Relaxed structures: P63/mmc Mg(10-10) on I4/mcm Ir3Si(101)

3 cells of Mg(10-10) on 2 of Ir3Si(101), with [0001] along [010]; the film is strained by +1.1% and −0.2% in the plane and −0.3% along its normal. The learned potential PET-MAD placed the film on the substrate, for up to three pairs of terminations. DFT then relaxed up to 6 Å on each side of the interface, with the rest of the substrate held and the rest of the film rigid, and the same atoms of each slab alone.

The interface (Ir36Mg30Si12), relaxed in r2SCAN+rVV10:
78
Lattice="5.2276 0 0 0 9.5245 0 0 0 38.4" pbc="T T F"
Ir 1.62 1.317 6.977
Si 0.131 3.999 7.033
Ir 4.234 6.079 6.977
Si 2.745 8.761 7.033
Ir 2.54 4.018 7.139
Ir 5.154 8.78 7.139
Ir 4.231 1.867 7.315
Ir 1.617 6.629 7.315
Ir 0.972 2.876 9.04
Ir 3.586 7.638 9.04
Si 5.226 0.679 9.164
Si 2.612 5.441 9.164
Ir 2.637 0.681 9.317
Ir 0.023 5.443 9.317
Ir 3.602 3.251 9.547
Ir 0.988 8.013 9.547
Ir 1.668 4.349 11.153
Ir 4.282 9.111 11.153
Si 2.605 2.13 11.446
Si 5.218 6.892 11.446
Ir 0.003 2.142 11.469
Ir 2.616 6.905 11.469
Ir 4.264 4.692 11.732
Ir 1.65 9.454 11.732
Ir 3.577 0.987 13.342
Ir 0.964 5.75 13.342
Si 0.004 3.554 13.618
Ir 2.633 3.562 13.603
Ir 0.018 8.324 13.61
Si 2.619 8.318 13.625
Ir 0.965 1.375 13.922
Ir 3.579 6.139 13.926
Ir 4.285 2.422 15.529
Ir 1.663 7.2 15.543
Ir 2.579 0.258 15.803
Ir 5.221 5.02 15.808
Si 0.099 0.292 15.94
Si 2.704 5.07 15.924
Ir 1.675 2.924 16.04
Ir 4.284 7.682 16.064
Ir 3.641 3.77 17.753
Ir 0.993 8.509 17.82
Si 2.545 1.673 17.888
Si 5.178 6.377 17.885
Ir 0.207 1.686 18.063
Ir 2.817 6.44 18.089
Ir 1.023 4.375 18.329
Ir 3.596 9.176 18.275
Mg 4.114 4.694 20.075
Mg 4.103 1.446 20.24
Mg 4.156 7.7 20.233
Mg 1.525 9.46 20.169
Mg 1.403 2.976 20.448
Mg 1.511 6.142 20.383
Mg 3.56 3.058 22.662
Mg 3.566 6.171 22.701
Mg 3.506 9.373 22.695
Mg 0.915 1.427 23.229
Mg 0.921 7.795 23.155
Mg 0.949 4.608 23.321
Mg 3.594 1.436 25.293
Mg 3.594 4.611 25.293
Mg 3.594 7.786 25.293
Mg 0.98 3.024 26.197
Mg 0.98 6.199 26.197
Mg 0.98 9.373 26.197
Mg 3.598 3.024 28.053
Mg 3.598 6.199 28.053
Mg 3.598 9.374 28.053
Mg 0.983 1.436 28.887
Mg 0.983 4.611 28.887
Mg 0.983 7.786 28.887
Mg 3.599 1.433 30.822
Mg 3.599 4.608 30.822
Mg 3.599 7.783 30.822
Mg 0.986 3.022 31.563
Mg 0.986 6.196 31.563
Mg 0.986 9.371 31.563

The strained slab of P63/mmc Mg(10-10) alone (Mg30), relaxed in r2SCAN+rVV10:
30
Lattice="5.2276 0 0 0 9.5245 0 0 0 25.6" pbc="T T F"
Mg 3.598 1.439 6.986
Mg 3.598 4.614 6.986
Mg 3.597 7.785 6.988
Mg 0.983 3.023 7.721
Mg 0.983 6.199 7.724
Mg 0.982 9.375 7.72
Mg 3.588 3.027 9.659
Mg 3.59 6.202 9.661
Mg 3.591 9.377 9.66
Mg 0.973 1.439 10.488
Mg 0.973 4.614 10.489
Mg 0.975 7.79 10.488
Mg 3.583 1.438 12.344
Mg 3.583 4.613 12.344
Mg 3.583 7.788 12.344
Mg 0.969 3.026 13.248
Mg 0.969 6.201 13.248
Mg 0.969 9.376 13.248
Mg 3.587 3.026 15.104
Mg 3.587 6.201 15.104
Mg 3.587 9.376 15.104
Mg 0.972 1.438 15.938
Mg 0.972 4.613 15.938
Mg 0.972 7.788 15.938
Mg 3.588 1.435 17.873
Mg 3.588 4.61 17.873
Mg 3.588 7.785 17.873
Mg 0.975 3.024 18.614
Mg 0.975 6.198 18.614
Mg 0.975 9.373 18.614
